Relaxed structures: PoI4

In PoI4, one I atom in 24 (2-fold site) was replaced by S, Se or Br. All runs used one cell of 30 atoms, in which the atoms and the lattice relaxed.

PoI4 (P-1), relaxed in r2SCAN+D3(BJ):
{"group": "P-1", "cell": {"a": 7.428, "b": 8.082, "c": 8.089, "alpha": 64.07, "beta": 89.88, "gamma": 89.91}, "sites": [["I", "2i", 0.0801, 0.2536, 0.0047], ["I", "2i", 0.0907, 0.7495, 0.5085], ["I", "2i", 0.4094, 0.4913, 0.2506], ["I", "2i", 0.4199, 0.9952, 0.7462], ["Po", "2i", 0.25, 0.8414, 0.1586]]}

PoI4 (P-1), relaxed in rVV10:
{"group": "P-1", "cell": {"a": 7.422, "b": 7.986, "c": 7.99, "alpha": 64.64, "beta": 89.82, "gamma": 89.79}, "sites": [["I", "2i", 0.0831, 0.2567, 0.4774], ["I", "2i", 0.0873, 0.7398, 0.9924], ["I", "2i", 0.4123, 0.0075, 0.26], ["I", "2i", 0.4166, 0.5232, 0.7429], ["Po", "2i", 0.25, 0.1648, 0.8352]]}

S substituting for I (2-fold site) in PoI4 (P-1), 1 in 24, spin-polarized, relaxed in r2SCAN+D3(BJ):
30
Lattice="-6.7721 4.2329 -7.4413 6.8786 4.4235 -7.3825 -0.1324 -8.4775 -7.3095" pbc="T T T"
Po 0.016 1.562 -20.286
I 1.927 -0.746 -18.926
I -1.772 1.168 -17.876
Po 0.292 -0.921 -16.412
I -5.072 -3.217 -15.366
I 1.85 -3.041 -15.307
S 1.458 1.04 -15.218
I -1.856 3.272 -14.279
I -1.834 -1.03 -14.177
I 5.061 -0.768 -14.048
Po -0.112 1.329 -13.148
I -5.112 -0.972 -11.708
I 1.71 -0.939 -11.657
I 1.42 3.486 -11.679
I 1.751 -5.274 -11.63
I -1.215 5.21 -10.661
I -1.876 1.054 -10.524
I 4.981 1.272 -10.427
I -1.87 -3.183 -10.343
Po -0.105 -1.247 -9.245
I 1.668 -3.177 -8.055
I -5.108 0.929 -8.067
I 1.754 1.15 -8.003
I 5.138 3.345 -6.753
I -1.843 -0.989 -6.748
I -1.684 3.309 -6.73
Po 0.041 1.375 -5.521
I 1.744 -1.078 -4.299
I -1.717 1.12 -3.06
Po -0.025 -1.355 -1.844

S substituting for I (2-fold site) in PoI4 (P-1), 1 in 24, spin-polarized, relaxed in rVV10:
30
Lattice="-6.6064 4.2436 -7.4527 6.6981 4.3968 -7.4042 -0.1003 -8.4718 -7.3315" pbc="T T T"
Po 0 1.599 -20.356
I 1.889 -0.816 -19.076
I -1.784 1.235 -17.854
Po 0.252 -0.965 -16.462
I -4.861 -3.167 -15.46
I 1.808 -3.174 -15.342
S 1.572 1.039 -15.294
I -1.804 3.368 -14.325
I 4.831 -0.721 -14.162
I -1.824 -1.024 -14.147
Po 0.018 1.4 -13.195
I 1.752 -1.033 -11.731
I -4.91 -0.89 -11.699
I 1.573 3.504 -11.66
I 1.818 -5.245 -11.569
I -1.42 5.281 -10.653
I -1.822 1.116 -10.509
I 4.781 1.182 -10.538
I -1.887 -3.26 -10.406
Po -0.09 -1.293 -9.271
I 1.699 -3.247 -7.999
I -4.904 0.87 -8.024
I 1.794 1.157 -8.047
I -1.687 3.369 -6.817
I -1.888 -1.03 -6.722
I 4.929 3.274 -6.73
Po 0.024 1.383 -5.538
I 1.776 -1.112 -4.368
I -1.757 1.129 -3.025
Po -0.009 -1.402 -1.845

Se substituting for I (2-fold site) in PoI4 (P-1), 1 in 24, spin-polarized, relaxed in r2SCAN+D3(BJ):
30
Lattice="-6.7617 4.2308 -7.4466 6.8714 4.4038 -7.4005 -0.1142 -8.4907 -7.3411" pbc="T T T"
Po 0.025 1.53 -20.344
I 1.938 -0.803 -19.004
I -1.749 1.136 -17.922
Po 0.323 -0.961 -16.481
I -5.052 -3.222 -15.402
I 1.862 -3.096 -15.359
Se 1.615 1.104 -15.292
I -1.853 3.253 -14.302
I -1.782 -1.037 -14.226
I 5.045 -0.809 -14.087
Po -0.096 1.334 -13.157
I -5.088 -0.99 -11.756
I 1.766 -5.296 -11.671
I 1.708 -0.951 -11.672
I 1.421 3.478 -11.68
I -1.237 5.184 -10.684
I -1.877 1.03 -10.526
I 4.975 1.249 -10.453
I -1.857 -3.207 -10.373
Po -0.105 -1.267 -9.263
I 1.665 -3.2 -8.078
I -5.098 0.933 -8.071
I 1.751 1.126 -8.017
I -1.84 -1.007 -6.754
I 5.13 3.324 -6.767
I -1.686 3.295 -6.739
Po 0.038 1.362 -5.532
I 1.739 -1.094 -4.302
I -1.72 1.117 -3.069
Po -0.028 -1.356 -1.841

Se substituting for I (2-fold site) in PoI4 (P-1), 1 in 24, spin-polarized, relaxed in rVV10:
30
Lattice="-6.5903 4.2487 -7.4671 6.6832 4.3919 -7.4256 -0.0901 -8.4899 -7.3597" pbc="T T T"
Po 0.008 1.592 -20.422
I 1.899 -0.856 -19.164
I -1.759 1.206 -17.909
Po 0.285 -0.998 -16.548
I -4.844 -3.173 -15.508
I 1.805 -3.219 -15.401
Se 1.74 1.115 -15.381
I -1.799 3.363 -14.366
I -1.78 -1.024 -14.207
I 4.775 -0.75 -14.186
Po 0.022 1.412 -13.208
I -4.884 -0.891 -11.757
I 1.745 -1.033 -11.745
I 1.543 3.518 -11.653
I 1.83 -5.269 -11.612
I -1.436 5.258 -10.694
I 4.768 1.165 -10.559
I -1.833 1.095 -10.523
I -1.882 -3.278 -10.448
Po -0.099 -1.304 -9.294
I 1.787 1.141 -8.069
I 1.678 -3.269 -8.019
I -4.894 0.873 -8.039
I -1.686 3.37 -6.829
I -1.881 -1.043 -6.716
I 4.919 3.271 -6.748
Po 0.021 1.382 -5.546
I 1.764 -1.12 -4.369
I -1.75 1.132 -3.026
Po -0.018 -1.403 -1.844

Br substituting for I (2-fold site) in PoI4 (P-1), 1 in 24, relaxed in r2SCAN+D3(BJ):
30
Lattice="-6.8391 4.3007 -7.4189 6.8524 4.2858 -7.3961 0.0212 -8.5529 -7.3882" pbc="T T T"
Po 0.037 1.404 -20.345
I 1.824 -0.999 -19.066
I -1.737 1.109 -17.899
Po 0.038 -1.305 -16.627
I 1.807 -3.2 -15.452
I -5.038 -3.193 -15.399
Br 1.626 1.007 -15.313
I -1.775 -1.052 -14.201
I -1.726 3.273 -14.159
I 5.124 -1.001 -14.127
Po 0.027 1.362 -12.979
I 1.787 -5.292 -11.753
I 1.816 3.259 -11.827
I 1.787 -1.064 -11.713
I -5.058 -0.991 -11.75
I -1.725 1.104 -10.538
I -1.786 -3.242 -10.402
I 5.092 1.03 -10.433
I -1.713 5.35 -10.449
Po 0.014 -1.36 -9.256
I 1.781 -3.246 -8.063
I -5.059 1.033 -8.095
I 1.786 1.08 -8.003
I -1.78 -1.054 -6.831
I 5.092 3.219 -6.796
I -1.756 3.268 -6.745
Po 0.005 1.366 -5.56
I 1.781 -1.057 -4.305
I -1.766 1.062 -3.109
Po 0.013 -1.367 -1.851

Br substituting for I (2-fold site) in PoI4 (P-1), 1 in 24, relaxed in rVV10:
30
Lattice="-6.7259 4.2884 -7.4145 6.718 4.2609 -7.3797 0.0222 -8.5345 -7.3885" pbc="T T T"
Po 0.011 1.43 -20.329
I 1.838 -1.041 -19.103
I -1.789 1.122 -17.827
Po 0.027 -1.357 -16.61
I 1.821 -3.288 -15.384
I -4.894 -3.17 -15.446
Br 1.661 1.014 -15.345
I 4.969 -0.931 -14.176
I -1.764 3.337 -14.197
I -1.81 -1.077 -14.131
Po 0.02 1.402 -12.956
I 1.811 -1.099 -11.758
I 1.799 -5.208 -11.692
I -4.921 -0.92 -11.686
I 1.832 3.329 -11.745
I 4.927 0.936 -10.478
I -1.757 1.124 -10.47
I -1.753 5.255 -10.495
I -1.843 -3.32 -10.429
Po 0.005 -1.419 -9.247
I 1.814 -3.317 -7.999
I -4.906 0.941 -8.048
I 1.808 1.089 -8.048
I -1.834 -1.089 -6.785
I -1.795 3.331 -6.803
I 4.929 3.17 -6.73
Po -0.008 1.401 -5.558
I 1.808 -1.084 -4.358
I -1.805 1.079 -3.053
Po 0.015 -1.419 -1.853
